Relaxed point defects in CH2ON (P21/c)

Each is one defect in a periodic cell, named by the atoms that it adds and removes. Nearby atoms may have rearranged, and its site needn't be the most stable one. Unless it was free, the lattice is the bulk crystal's, which may come from another functional.

One interstitial C atom (C25H48N24O24, charge +2), loosely relaxed in r2SCAN+rVV10:
121
Lattice="6.2644 0 -6.2495 0 10.1076 0 9.7439 0 6.8252" pbc="T T T"
C 6.703 1.425 -5.485
N 6.538 2.726 -5.498
H 7.215 3.279 -4.985
C 7.741 0.739 -4.876
H 7.791 9.769 -4.858
H 4.388 4.923 -4.362
N 8.782 1.362 -4.24
O 8.854 2.626 -4.16
H 4.581 8.674 -4.129
O 4.272 0.681 -3.833
C 5.314 6.809 -3.817
N 5.36 8.121 -3.777
O 9.701 0.64 -3.744
H 6.177 6.308 -3.381
H 6.121 8.579 -3.256
H 5.481 1.518 -2.795
H 5.484 3.796 -2.777
H 10.806 1.701 -2.646
H 10.873 3.986 -2.467
N 6.229 1.981 -2.261
C 6.306 3.294 -2.268
O 7.305 9.393 -2.17
N 11.599 2.119 -2.15
C 11.71 3.421 -2.069
H 6.983 1.427 -1.859
O 8.039 7.339 -1.856
O 2.649 7.431 -1.855
H 12.332 1.51 -1.788
H 7.249 5.18 -1.751
O 12.54 9.668 -1.802
C 7.281 4.101 -1.711
N 8.148 8.585 -1.668
N 2.775 8.688 -1.739
C 12.747 4.158 -1.515
H 12.74 5.236 -1.474
N 2.623 3.548 -1.155
H 4.338 6.67 -1.15
H 3.852 0.214 -1.091
C 3.857 9.244 -1.118
N 8.372 3.595 -1.05
H 9.195 0.074 -0.888
O 13.956 2.327 -0.853
O 8.531 2.353 -0.905
O 3.06 2.467 -0.87
C 9.181 9.102 -0.932
H 9.472 6.423 -0.678
O 9.226 4.412 -0.58
N 5.038 7.194 -0.634
C 4.891 8.498 -0.576
C 10.104 8.311 -0.263
O 3.266 4.764 -0.21
N 10.18 7.004 -0.23
H 0.276 8.876 -0.238
H 5.791 6.724 -0.113
H 5.674 9.034 -0.048
H 10.875 8.831 0.299
O 1.14 5.306 0.441
H 10.895 6.557 0.36
H 5.013 1.222 0.537
H 10.493 1.25 0.457
H 5.045 3.502 0.473
H 10.431 3.523 0.452
C 2.337 5.404 0.472
H 15.573 3.187 0.744
H 15.692 0.842 0.825
N 5.823 3.047 0.932
C 5.867 1.733 0.97
C 11.262 1.769 1.023
N 11.172 3.076 1.012
O 6.71 5.725 1.113
H 6.583 3.624 1.287
O 2.417 7.586 1.286
N 2.953 6.443 1.352
C 6.852 0.932 1.513
H 11.88 3.663 1.453
O 12.051 5.68 1.484
O 7.426 7.775 1.474
H 6.799 9.961 1.511
N 7.56 6.529 1.632
H 12.182 10.004 1.629
C 12.191 0.975 1.686
O 12.746 7.745 1.778
N 12.929 6.504 1.902
N 7.961 1.443 2.123
H 4.223 5.02 2.082
C 3.939 6.061 2.141
O 8.141 2.684 2.239
C 8.59 6.002 2.348
H 8.598 4.924 2.387
H 3.76 8.728 2.428
N 13.196 1.491 2.457
C 14.064 6.001 2.481
H 8.98 8.676 2.501
O 8.822 0.617 2.58
O 13.298 2.739 2.657
C 9.566 6.785 2.949
C 4.666 6.976 2.943
N 9.679 8.089 2.951
N 4.499 8.258 2.957
H 9.953 3.634 3.398
H 9.926 1.378 3.515
H 10.353 6.258 3.476
H 10.444 8.526 3.476
H 5.156 8.835 3.536
H 5.472 6.592 3.558
C 10.687 3.158 4.043
N 10.659 1.873 4.095
H 11.311 1.278 4.623
O 11.615 9.463 4.634
C 11.53 4.038 4.803
H 11.43 5.112 4.764
O 6.886 7.588 4.795
N 7.112 8.826 4.916
N 7.583 3.583 5.298
H 8.323 0.259 5.529
C 8.228 9.292 5.534
O 8.517 4.333 5.738
H 8.325 6.641 5.678
N 9.108 7.125 6.108
C 9.154 8.434 6.106
H 9.804 6.585 6.607

One interstitial C atom (C25H48N24O24, charge -2), loosely relaxed in r2SCAN+rVV10:
121
Lattice="6.2644 0 -6.2495 0 10.1076 0 9.7439 0 6.8252" pbc="T T T"
N 6.497 2.497 -5.744
H 6.787 6.27 -5.713
C 6.756 1.223 -5.592
H 7.006 3.281 -5.275
C 7.463 5.807 -4.985
C 7.785 0.589 -4.919
H 7.832 9.616 -4.84
N 8.507 6.591 -4.64
O 7.336 4.639 -4.527
O 8.935 2.497 -4.372
N 8.823 1.245 -4.323
H 4.38 5.04 -4.349
H 4.638 8.789 -4.165
O 4.35 0.757 -3.909
H 9.53 4.963 -3.889
O 9.706 0.543 -3.72
C 5.231 6.912 -3.684
N 5.318 8.223 -3.665
H 5.972 6.398 -3.082
H 6.024 8.679 -3.076
H 5.551 1.686 -2.879
H 10.759 1.605 -2.783
H 5.557 3.97 -2.757
H 10.802 3.912 -2.725
N 6.309 2.131 -2.349
N 11.515 2.065 -2.253
C 6.366 3.44 -2.27
C 11.605 3.374 -2.23
O 2.668 7.441 -1.973
H 12.251 1.478 -1.856
H 7.038 1.551 -1.94
O 7.157 9.602 -1.925
N 2.814 8.68 -1.78
C 1.864 4.114 -1.745
H 7.299 5.292 -1.658
C 12.595 4.138 -1.635
C 7.325 4.214 -1.635
H 1.716 5.177 -1.616
H 12.582 5.218 -1.635
O 7.829 7.531 -1.617
N 8.035 8.773 -1.507
O 3.231 2.364 -1.167
N 2.989 3.605 -1.157
H 3.881 0.141 -0.992
H 9.248 0.233 -0.965
N 13.653 3.59 -0.965
N 8.405 3.687 -1.009
C 3.841 9.172 -1.031
O 13.778 2.326 -0.864
O 8.579 2.43 -0.907
C 9.171 9.266 -0.941
H 4.071 6.506 -0.76
H 9.473 6.582 -0.738
O 3.796 4.412 -0.597
O 9.275 4.491 -0.52
O 14.507 4.354 -0.437
N 4.832 7.058 -0.374
N 10.219 7.155 -0.352
C 4.779 8.369 -0.402
C 10.171 8.463 -0.418
H 11.034 8.974 -0.003
H 11.009 6.703 0.126
H 5.583 8.871 0.123
H 5.558 6.6 0.187
H 5.03 3.502 0.401
H 5.064 1.22 0.452
H 10.507 1.318 0.476
H 15.43 2.766 0.525
H 10.446 3.595 0.465
H 15.785 0.549 0.773
C 5.894 1.741 0.917
N 5.816 3.052 0.889
C 11.292 1.835 1.019
N 11.198 3.143 1.01
O 6.869 5.69 1.165
O 12.194 5.804 1.213
O 2.251 7.871 1.223
H 6.555 3.631 1.282
H 11.912 3.723 1.447
C 6.886 0.95 1.472
O 7.579 7.752 1.459
H 6.837 9.979 1.469
C 12.243 1.042 1.639
N 7.728 6.509 1.627
O 12.853 7.871 1.609
H 12.223 10.071 1.595
N 13.024 6.622 1.748
N 7.981 1.46 2.1
O 8.132 2.709 2.25
H 8.838 4.931 2.35
C 3.327 6.039 2.28
C 8.803 6.008 2.304
H 3.749 8.628 2.326
N 13.269 1.559 2.374
H 9.123 8.679 2.434
O 8.867 0.655 2.54
O 13.403 2.809 2.527
C 14.056 6.116 2.472
N 4.527 8.087 2.689
C 4.381 6.754 2.756
C 9.776 6.813 2.876
N 9.863 8.122 2.852
H 5.2 6.219 3.219
H 5.241 8.544 3.254
H 10.577 6.312 3.411
H 10.596 8.583 3.407
H 9.992 1.575 3.642
H 9.861 3.839 3.946
N 10.718 2.021 4.216
O 6.316 9.678 4.311
C 10.704 3.322 4.392
O 11.752 9.511 4.497
H 11.454 1.442 4.618
O 6.868 7.555 4.552
N 7.146 8.786 4.748
H 8.357 0.145 5.449
H 8.411 6.626 5.377
C 8.255 9.179 5.39
N 9.251 6.978 5.841
C 9.222 8.266 5.904
H 10.074 8.736 6.406

One interstitial C atom (C25H48N24O24, charge +1, atomic moments summing to 0.8 μB), loosely relaxed in r2SCAN+rVV10:
121
Lattice="6.2644 0 -6.2495 0 10.1076 0 9.7439 0 6.8252" pbc="T T T"
N 6.662 2.832 -5.632
C 6.769 1.533 -5.508
H 7.37 3.423 -5.211
C 7.753 0.828 -4.833
H 7.755 9.86 -4.757
N 8.774 1.449 -4.168
O 8.884 2.707 -4.123
H 4.619 8.616 -4.132
O 4.359 0.595 -3.984
C 5.348 6.74 -3.864
N 5.39 8.049 -3.783
O 9.633 0.716 -3.578
H 6.213 6.224 -3.453
H 6.148 8.498 -3.255
H 5.496 1.536 -2.869
H 5.479 3.821 -2.783
H 10.814 1.709 -2.603
H 11.452 9.051 -2.566
H 10.837 3.993 -2.485
N 6.225 1.994 -2.309
C 6.294 3.306 -2.277
N 11.612 2.152 -2.129
C 11.685 3.458 -2.069
O 7.258 9.408 -2.117
H 6.965 1.43 -1.895
O 2.623 7.345 -1.918
O 8 7.36 -1.79
N 2.789 8.596 -1.839
H 12.358 1.574 -1.743
C 7.254 4.104 -1.679
H 7.212 5.182 -1.694
N 2.828 3.266 -1.627
N 8.091 8.604 -1.588
O 12.62 9.752 -1.575
C 12.702 4.221 -1.514
H 12.669 5.299 -1.48
O 3.112 2.098 -1.43
O 13.242 7.66 -1.274
H 3.918 0.101 -1.233
N 13.478 8.897 -1.172
C 3.877 9.134 -1.215
H 4.253 6.515 -1.065
N 8.34 3.586 -1.024
O 8.507 2.341 -0.904
N 13.812 3.678 -0.93
O 13.943 2.423 -0.836
C 9.087 9.122 -0.807
H 9.075 0.091 -0.729
H 9.459 6.445 -0.663
N 4.99 7.066 -0.635
C 4.879 8.371 -0.638
O 9.193 4.394 -0.535
H 0.288 6.633 -0.219
N 10.154 7.026 -0.197
C 10.032 8.332 -0.171
H 0.461 8.932 -0.226
H 5.723 6.603 -0.08
H 5.679 8.911 -0.141
O 3.418 4.785 0.167
H 10.49 1.177 0.43
H 10.888 6.576 0.368
H 10.789 8.849 0.411
H 4.776 1.261 0.528
H 10.409 3.451 0.478
O 1.274 5.428 0.48
H 15.679 3.275 0.621
H 4.813 3.57 0.568
C 2.496 5.474 0.622
H 15.73 0.949 0.85
C 5.654 1.754 0.936
N 5.629 3.066 0.916
C 11.278 1.69 0.974
N 11.17 2.997 1.002
O 6.739 5.654 1.09
H 6.422 3.606 1.261
C 6.645 0.922 1.431
H 11.891 3.577 1.428
O 12.073 5.652 1.424
H 6.569 9.953 1.421
O 2.438 7.719 1.494
O 7.389 7.713 1.501
H 12.227 9.923 1.519
C 12.24 0.893 1.576
N 7.553 6.467 1.638
N 3.006 6.598 1.56
O 12.759 7.71 1.79
N 12.953 6.465 1.864
N 7.779 1.396 2.022
O 7.994 2.631 2.149
H 4.372 5.265 2.219
N 13.279 1.402 2.304
C 4.03 6.282 2.321
H 8.616 4.878 2.386
H 14.17 4.874 2.359
C 14.095 5.949 2.412
C 8.585 5.955 2.367
O 8.629 0.547 2.457
O 13.42 2.65 2.454
H 8.915 8.626 2.512
H 3.764 8.928 2.613
C 9.544 6.753 2.972
N 9.63 8.061 2.968
C 4.757 7.204 3.081
N 4.538 8.478 3.106
H 9.739 1.299 3.463
H 9.728 3.566 3.498
H 10.34 6.244 3.505
H 10.406 8.51 3.47
H 5.6 6.857 3.666
N 10.502 1.769 4.007
C 10.539 3.06 4.012
H 11.224 1.173 4.428
O 11.663 9.387 4.487
C 11.564 3.842 4.619
H 11.557 4.923 4.624
H 8.461 0.317 5.622
C 8.366 9.35 5.631
O 8.451 4.459 5.761
H 8.497 6.691 5.753
N 9.295 7.179 6.151
C 9.322 8.485 6.151

One interstitial C atom (C25H48N24O24, charge -1, atomic moments summing to 0.7 μB), loosely relaxed in r2SCAN+rVV10:
121
Lattice="6.2644 0 -6.2495 0 10.1076 0 9.7439 0 6.8252" pbc="T T T"
N 6.507 2.547 -5.705
C 6.726 1.263 -5.602
H 7.093 3.248 -5.24
C 7.642 5.865 -5.106
C 7.759 0.608 -4.957
H 7.811 9.638 -4.923
O 7.44 4.765 -4.587
H 4.379 5.01 -4.369
N 8.793 1.248 -4.334
O 8.865 2.504 -4.289
H 4.622 8.764 -4.169
O 4.346 0.727 -3.907
H 9.629 5.019 -3.855
O 9.707 0.534 -3.797
C 5.236 6.884 -3.715
N 5.32 8.194 -3.699
H 6.007 6.372 -3.149
H 6.039 8.649 -3.124
H 5.534 1.643 -2.88
H 10.765 1.584 -2.785
H 5.529 3.92 -2.767
H 10.817 3.877 -2.695
N 6.288 2.091 -2.343
C 6.342 3.398 -2.272
N 11.52 2.027 -2.243
C 11.617 3.334 -2.202
O 2.652 7.446 -1.99
O 7.203 9.563 -2.012
H 7.02 1.514 -1.935
H 12.248 1.427 -1.848
C 1.867 4.13 -1.786
N 2.801 8.69 -1.84
H 1.745 5.201 -1.703
H 7.255 5.264 -1.665
O 7.895 7.507 -1.688
C 12.601 4.095 -1.594
C 7.296 4.187 -1.649
H 12.587 5.174 -1.572
N 8.073 8.751 -1.552
N 2.973 3.624 -1.163
H 3.88 0.168 -1.089
O 3.206 2.383 -1.142
C 3.845 9.198 -1.12
N 8.383 3.672 -1.014
H 9.228 0.226 -0.931
O 8.553 2.422 -0.898
N 13.655 3.536 -0.926
H 4.125 6.527 -0.876
C 9.17 9.257 -0.924
O 13.788 2.276 -0.85
H 9.464 6.582 -0.703
O 3.78 4.441 -0.609
O 9.239 4.482 -0.525
N 4.864 7.093 -0.465
C 4.787 8.403 -0.491
O 14.503 4.299 -0.383
C 10.15 8.46 -0.355
N 10.202 7.153 -0.298
H 5.581 8.916 0.043
H 5.598 6.64 0.094
H 10.99 8.975 0.101
H 10.978 6.7 0.201
H 5.053 1.219 0.413
H 5.004 3.499 0.385
H 0.737 6.339 0.371
H 10.486 1.289 0.502
H 10.431 3.568 0.491
H 15.462 2.902 0.577
H 15.735 0.625 0.746
C 5.875 1.739 0.896
N 5.784 3.049 0.881
C 11.273 1.806 1.042
N 11.18 3.115 1.033
O 6.811 5.698 1.112
O 2.428 7.916 1.213
H 6.516 3.629 1.286
O 12.158 5.775 1.252
O 7.513 7.754 1.439
H 6.83 9.979 1.436
C 6.866 0.949 1.454
H 11.895 3.691 1.472
N 2.453 6.653 1.549
N 7.661 6.51 1.606
H 12.205 10.047 1.62
C 12.227 1.017 1.661
O 12.817 7.836 1.654
N 12.99 6.591 1.77
N 7.955 1.464 2.098
O 8.095 2.711 2.247
H 8.749 4.93 2.347
C 8.719 6.007 2.304
C 3.454 6.091 2.288
H 3.857 8.674 2.305
N 13.261 1.534 2.388
O 8.832 0.656 2.543
O 13.393 2.784 2.536
C 14.051 6.087 2.464
H 9.041 8.679 2.454
C 4.482 6.822 2.833
N 4.595 8.138 2.761
C 9.684 6.807 2.896
N 9.771 8.114 2.88
H 5.312 8.625 3.316
H 5.261 6.31 3.381
H 10.48 6.301 3.434
H 10.514 8.573 3.422
H 9.962 1.581 3.658
H 9.859 3.852 3.906
N 10.691 2.031 4.227
O 6.322 9.633 4.345
C 10.694 3.335 4.369
O 11.723 9.503 4.45
H 11.429 1.458 4.63
O 6.878 7.518 4.658
N 7.153 8.755 4.811
H 8.369 0.139 5.443
C 8.264 9.172 5.431
H 8.425 6.608 5.513
N 9.265 6.988 5.955
C 9.234 8.278 5.966
H 10.089 8.774 6.437

One interstitial H atom (C24H49N24O24, charge +1), loosely relaxed in r2SCAN+rVV10:
121
Lattice="6.2644 0 -6.2495 0 10.1076 0 9.7439 0 6.8252" pbc="T T T"
C 6.834 1.694 -5.559
N 6.74 3.005 -5.552
H 7.437 3.529 -5.029
H 7.78 9.944 -4.964
C 7.799 0.914 -4.943
N 8.85 1.447 -4.25
O 8.991 2.699 -4.12
H 4.589 8.642 -4.129
O 4.375 0.633 -3.98
C 5.259 6.761 -3.758
O 9.703 0.654 -3.738
N 5.326 8.071 -3.721
H 6.084 6.248 -3.266
H 6.077 8.527 -3.185
H 5.513 1.547 -2.888
H 5.485 3.825 -2.784
H 10.902 1.608 -2.675
H 10.934 3.885 -2.6
N 6.259 2.004 -2.346
C 6.314 3.315 -2.298
N 11.673 2.053 -2.164
C 11.755 3.36 -2.122
O 7.23 9.441 -2.105
H 7.001 1.438 -1.941
O 2.584 7.421 -1.921
H 12.398 1.469 -1.75
N 2.735 8.674 -1.811
O 12.557 9.516 -1.797
C 7.279 4.117 -1.712
H 7.222 5.195 -1.705
O 7.925 7.385 -1.733
N 8.066 8.634 -1.584
C 12.734 4.144 -1.531
H 12.694 5.222 -1.525
N 2.846 3.576 -1.265
O 3.164 2.372 -1.208
H 3.827 0.178 -1.134
N 8.377 3.606 -1.075
C 3.799 9.207 -1.137
O 8.554 2.363 -0.958
H 4.147 6.58 -1.013
H 9.146 0.121 -0.851
N 13.813 3.621 -0.88
C 9.115 9.15 -0.877
O 13.97 2.372 -0.764
H 9.427 6.47 -0.652
O 9.23 4.42 -0.592
O 3.525 4.438 -0.512
N 4.849 7.117 -0.51
C 4.764 8.428 -0.522
C 10.067 8.358 -0.251
H 0.347 6.647 -0.23
N 10.149 7.049 -0.229
H 0.303 8.919 -0.22
H 5.589 6.649 0.033
H 5.554 8.95 0.01
H 2.612 5.107 0.135
H 10.894 6.598 0.318
H 10.863 8.876 0.275
H 5.01 1.202 0.407
H 4.962 3.473 0.399
H 10.465 1.191 0.495
H 10.423 3.47 0.458
H 15.798 1.176 0.717
H 15.744 3.478 0.734
O 1.82 5.691 0.696
C 5.837 1.72 0.885
N 5.754 3.031 0.866
C 11.262 1.712 1.017
N 11.175 3.02 0.996
O 6.637 5.703 1.184
H 6.485 3.617 1.263
C 6.822 0.928 1.447
H 11.895 3.6 1.422
O 12.08 5.663 1.374
O 2.159 7.758 1.421
H 6.784 9.957 1.426
N 2.51 6.57 1.467
O 7.353 7.756 1.53
C 12.223 0.924 1.633
H 12.194 9.953 1.609
N 7.505 6.509 1.665
O 12.771 7.721 1.725
N 12.936 6.477 1.846
N 7.909 1.439 2.096
O 8.077 2.683 2.221
H 3.599 4.992 2.184
C 3.496 6.068 2.206
N 13.278 1.44 2.332
H 8.612 4.909 2.333
C 8.58 5.987 2.321
O 13.419 2.689 2.477
H 14.08 4.883 2.492
C 14.032 5.962 2.487
H 8.927 8.664 2.512
H 3.689 8.761 2.472
O 8.759 0.618 2.576
C 9.563 6.773 2.903
C 4.404 6.899 2.892
N 9.65 8.08 2.929
N 4.412 8.195 2.92
H 10.38 6.25 3.391
H 5.208 6.412 3.435
H 10.422 8.527 3.438
H 5.156 8.681 3.462
H 9.92 1.461 3.576
H 9.895 3.73 3.571
N 10.666 1.944 4.113
C 10.692 3.241 4.124
O 11.625 9.464 4.501
H 11.387 1.382 4.566
C 11.605 4.067 4.796
H 11.521 5.144 4.791
O 6.974 7.45 4.793
N 7.144 8.693 4.928
H 8.269 0.172 5.603
C 8.23 9.202 5.578
H 8.56 6.509 5.749
O 8.409 4.427 5.862
N 9.295 7.093 6.143
C 9.217 8.404 6.131

One interstitial H atom (C24H49N24O24, charge -1), loosely relaxed in r2SCAN+rVV10:
121
Lattice="6.2644 0 -6.2495 0 10.1076 0 9.7439 0 6.8252" pbc="T T T"
C 6.881 1.752 -5.651
N 6.798 3.06 -5.685
H 7.514 3.644 -5.256
H 7.796 9.988 -5.053
C 7.833 0.96 -5.036
N 8.892 1.472 -4.342
H 4.459 4.829 -4.269
C 4.395 5.905 -4.272
O 9.044 2.721 -4.215
O 4.453 0.554 -4.003
H 4.651 8.583 -4.034
O 9.727 0.67 -3.814
C 5.302 6.712 -3.604
N 5.357 8.02 -3.566
H 6.084 6.209 -3.043
H 6.081 8.48 -2.995
H 5.616 1.477 -2.934
H 5.646 3.754 -2.869
H 10.901 1.633 -2.768
H 11.018 3.914 -2.815
N 6.371 1.924 -2.399
C 6.453 3.234 -2.361
C 11.787 3.388 -2.258
N 11.658 2.082 -2.239
H 7.077 1.337 -1.956
O 2.543 7.504 -1.877
O 7.208 9.384 -1.883
H 12.349 1.494 -1.777
C 7.414 4.021 -1.755
O 12.472 9.519 -1.809
C 12.756 4.173 -1.659
H 7.369 5.1 -1.745
N 2.729 8.746 -1.729
O 7.929 7.317 -1.642
N 3.072 3.667 -1.398
N 8.056 8.552 -1.4
O 3.213 2.417 -1.24
N 8.491 3.5 -1.097
H 3.862 0.194 -1.009
O 8.637 2.251 -0.975
N 13.802 3.652 -0.955
C 3.803 9.226 -1.036
O 3.933 4.467 -0.907
H 4.06 6.559 -0.861
O 13.919 2.402 -0.779
H 9.51 6.374 -0.673
C 9.086 9.033 -0.66
O 9.352 4.302 -0.614
H 9.063 10.102 -0.518
N 4.775 7.096 -0.378
C 4.722 8.404 -0.398
N 10.251 6.941 -0.271
H 0.26 6.688 -0.142
C 10.095 8.234 -0.137
H 5.042 3.442 0.196
H 11.047 6.485 0.184
H 5.481 6.601 0.219
H 5.516 8.888 0.165
H 5.146 1.179 0.292
H 10.515 3.412 0.447
H 10.896 8.74 0.386
H 10.518 1.132 0.531
H 15.796 3.512 0.594
H 15.824 1.234 0.653
C 5.923 1.727 0.817
N 5.799 3.033 0.754
O 1.413 5.709 0.902
C 11.33 1.648 1.036
N 11.266 2.958 0.982
H 6.451 3.696 1.184
O 12.356 5.576 1.189
O 6.429 5.652 1.249
H 11.999 3.528 1.4
O 2.043 7.771 1.351
C 6.873 0.954 1.461
N 2.228 6.523 1.459
H 6.844 9.98 1.472
O 7.126 7.752 1.567
C 12.277 0.848 1.651
N 7.37 6.483 1.709
O 12.914 7.64 1.698
H 12.215 9.879 1.659
N 13.111 6.399 1.799
N 7.928 1.491 2.146
H 3.349 4.941 2.134
O 8.089 2.743 2.211
C 3.279 6.016 2.154
N 13.351 1.362 2.316
H 8.436 4.892 2.274
C 8.439 5.973 2.26
O 13.518 2.611 2.435
H 10.511 6.198 2.351
H 3.547 8.686 2.41
N 9.697 8.106 2.595
H 8.775 8.526 2.556
O 8.746 0.702 2.712
C 9.631 6.679 2.818
C 4.221 6.815 2.788
N 4.263 8.119 2.857
H 5.035 6.304 3.288
H 10.286 8.563 3.289
H 5.026 8.577 3.37
H 9.995 3.899 3.623
H 9.929 1.614 3.655
H 9.711 6.412 3.89
N 10.695 2.078 4.168
C 10.792 3.384 4.154
H 6.505 5.247 4.504
H 11.413 1.503 4.609
O 11.646 9.578 4.604
C 11.761 4.183 4.731
H 11.735 5.261 4.677
O 6.924 7.467 4.8
N 7.083 8.714 4.901
H 8.255 0.199 5.468
C 8.192 9.23 5.507
O 8.41 4.448 5.773
H 8.489 6.566 5.786
C 9.173 8.447 6.087
N 9.229 7.14 6.181
H 10.016 8.969 6.527

One interstitial O atom (C24H48N24O25, charge +2), loosely relaxed in r2SCAN+rVV10:
121
Lattice="6.2644 0 -6.2495 0 10.1076 0 9.7439 0 6.8252" pbc="T T T"
C 6.812 1.857 -5.496
N 6.766 3.164 -5.546
H 7.505 3.726 -5.126
C 7.773 1.058 -4.883
H 7.73 10.087 -4.897
N 8.87 1.571 -4.24
H 4.563 8.665 -4.16
O 9.038 2.815 -4.121
O 4.362 0.632 -3.924
O 9.73 0.755 -3.776
C 5.227 6.784 -3.762
N 5.295 8.092 -3.744
H 6.052 6.272 -3.274
H 6.089 8.549 -3.278
H 5.56 3.718 -2.853
H 5.565 1.454 -2.811
H 10.904 1.67 -2.666
H 10.982 3.948 -2.706
O 7.407 9.387 -2.397
N 6.325 1.924 -2.298
C 6.376 3.233 -2.322
N 11.687 2.12 -2.18
C 11.776 3.43 -2.175
C 1.986 4.057 -1.882
H 1.924 5.135 -1.897
O 2.633 7.324 -1.906
H 7.016 1.368 -1.792
H 7.261 5.143 -1.785
O 7.939 7.335 -1.81
N 2.803 8.567 -1.808
N 8.133 8.579 -1.764
O 12.519 9.576 -1.821
H 12.378 1.546 -1.701
C 7.329 4.065 -1.748
C 12.744 4.22 -1.578
H 12.719 5.298 -1.608
H 3.996 0.047 -1.233
N 3.062 3.56 -1.199
C 3.93 9.077 -1.193
O 3.24 2.318 -1.069
N 8.455 3.598 -1.105
H 9.233 0.073 -1.036
O 8.668 2.365 -1.001
C 9.173 9.104 -1.016
N 13.796 3.699 -0.868
H 4.167 6.418 -0.858
O 13.949 2.452 -0.739
O 3.887 4.39 -0.692
H 9.431 6.427 -0.707
O 9.275 4.446 -0.632
C 4.899 8.296 -0.574
N 4.916 6.989 -0.469
O 14.623 4.51 -0.344
N 10.135 7.01 -0.252
C 10.089 8.311 -0.313
H 0.27 6.699 -0.168
H 0.248 8.976 -0.19
H 5.747 8.833 -0.142
H 5.672 6.531 0.059
O 7.164 0.304 0.188
H 10.879 8.834 0.221
H 5.032 3.536 0.265
H 10.883 6.555 0.297
H 10.464 1.221 0.531
H 4.804 1.276 0.468
H 10.471 3.501 0.467
H 15.764 3.625 0.737
H 15.737 1.343 0.832
N 5.773 3.02 0.793
C 5.679 1.751 0.903
O 1.502 5.812 0.902
N 11.196 3.045 1.031
C 11.261 1.736 1.064
O 6.821 5.546 1.133
H 6.557 3.555 1.181
O 2.187 7.877 1.228
C 6.72 0.767 1.348
O 12.07 5.679 1.332
N 2.334 6.637 1.377
H 11.913 3.62 1.468
O 7.433 7.621 1.528
N 7.636 6.385 1.64
C 12.206 0.942 1.701
O 12.743 7.741 1.693
H 12.165 9.971 1.681
N 12.91 6.499 1.818
H 6.347 0.022 2.08
H 3.461 5.053 2.085
C 3.415 6.132 2.073
N 7.919 1.417 2.169
O 8.117 2.634 2.193
H 8.823 4.826 2.301
C 8.739 5.902 2.301
H 3.681 8.811 2.328
N 13.274 1.451 2.395
O 13.43 2.695 2.527
H 14.03 4.906 2.512
C 13.994 5.985 2.486
H 8.928 8.558 2.525
O 8.681 0.596 2.692
C 4.344 6.929 2.73
N 4.381 8.236 2.796
C 9.672 6.724 2.92
N 9.686 8.033 2.956
H 5.141 6.417 3.262
H 10.499 6.234 3.426
H 5.116 8.689 3.363
H 10.424 8.513 3.482
H 9.998 1.466 3.799
H 9.965 3.747 3.826
N 10.743 1.935 4.312
C 10.783 3.244 4.334
O 11.696 9.389 4.56
H 11.479 1.375 4.739
O 6.943 7.51 4.758
N 7.11 8.751 4.902
H 8.224 0.229 5.605
C 8.193 9.258 5.563
H 8.518 6.578 5.736
C 9.173 8.461 6.14
N 9.246 7.154 6.154

One interstitial O atom (C24H48N24O25, charge -2), loosely relaxed in r2SCAN+rVV10:
121
Lattice="6.2644 0 -6.2495 0 10.1076 0 9.7439 0 6.8252" pbc="T T T"
C 6.866 1.772 -5.629
N 6.764 3.082 -5.646
H 7.48 3.676 -5.232
O 7.651 5.703 -5.242
C 7.861 0.991 -5.075
H 7.826 10.021 -5.072
C 4.234 5.964 -4.19
O 4.4 0.637 -4.068
H 4.277 4.888 -4.134
H 4.513 8.612 -4.118
H 9.522 4.964 -3.91
N 5.26 8.094 -3.663
C 5.198 6.788 -3.632
H 6.038 8.615 -3.18
H 5.555 1.707 -3.055
H 6.022 6.313 -3.107
H 5.631 3.972 -2.911
H 10.941 1.602 -2.824
H 10.906 3.876 -2.69
N 6.319 2.114 -2.504
O 7.144 9.611 -2.469
C 6.423 3.421 -2.414
N 11.654 2.049 -2.233
C 11.701 3.358 -2.163
H 7.007 1.452 -2.14
C 2.117 4.099 -1.962
H 2.099 5.177 -2.01
H 12.368 1.469 -1.798
C 7.37 4.194 -1.77
N 7.984 8.818 -1.802
H 7.329 5.274 -1.739
O 2.591 7.422 -1.685
O 7.645 7.569 -1.723
N 2.829 8.664 -1.593
H 9.166 0.297 -1.487
C 12.627 4.154 -1.508
H 12.556 5.23 -1.493
N 3.18 3.583 -1.282
C 9.077 9.343 -1.317
O 3.332 2.33 -1.159
H 4.097 0.09 -1.073
N 8.426 3.658 -1.081
O 8.6 2.407 -1.025
C 3.978 9.127 -1.018
N 13.702 3.646 -0.842
O 4.03 4.376 -0.769
O 13.88 2.398 -0.733
H 4.103 6.47 -0.722
O 9.231 4.442 -0.496
H 11.011 9.102 -0.529
H 9.147 6.863 -0.363
N 10.065 7.293 -0.365
C 4.92 8.293 -0.434
O 14.544 4.456 -0.333
N 4.882 6.99 -0.33
C 10.002 8.72 -0.316
H 0.214 8.927 -0.109
H 0.201 6.648 -0.009
H 5.801 8.757 0.001
H 5.189 3.25 0.218
H 5.614 6.489 0.206
H 5.41 0.975 0.272
H 10.661 6.913 0.367
H 10.353 3.492 0.557
H 10.339 1.166 0.695
H 15.793 1.244 0.713
H 15.727 3.523 0.677
C 6.128 1.556 0.842
N 5.95 2.859 0.78
O 9.602 9.335 0.92
C 11.176 1.723 1.115
N 11.124 3.031 1.059
H 6.575 3.522 1.242
O 6.608 5.466 1.281
O 2.084 7.772 1.317
H 11.863 3.614 1.45
O 12.054 5.609 1.492
N 2.229 6.53 1.513
C 7.061 0.827 1.554
O 7.285 7.544 1.594
H 7.109 9.856 1.554
C 12.163 0.928 1.684
H 9.553 8.682 1.718
H 12.069 9.959 1.694
N 2.681 1.519 1.811
N 7.471 6.311 1.782
O 12.733 7.684 1.772
N 12.893 6.443 1.948
O 2.812 2.768 1.971
O 3.571 0.724 2.249
N 7.998 1.433 2.346
N 13.269 1.437 2.289
C 3.251 6.038 2.253
H 3.65 8.696 2.288
O 8.129 2.697 2.36
O 13.446 2.691 2.398
C 8.5 5.817 2.492
H 8.487 4.743 2.577
N 4.35 8.135 2.764
C 4.218 6.839 2.851
N 9.729 7.849 3.011
O 8.736 0.706 3.064
C 9.502 6.586 3.133
H 5.108 8.594 3.282
H 4.975 6.341 3.444
H 10.508 8.156 3.599
H 9.988 1.541 3.833
H 10.07 3.821 3.781
H 10.128 5.986 3.806
O 6.402 9.5 4.238
N 10.788 2 4.308
C 10.879 3.306 4.293
H 11.517 1.428 4.733
O 6.966 7.447 4.781
N 7.176 8.687 4.836
O 11.734 9.502 4.779
H 8.309 0.165 5.499
C 8.227 9.199 5.547
H 8.476 6.539 5.835
C 9.151 8.412 6.205
N 9.193 7.103 6.282
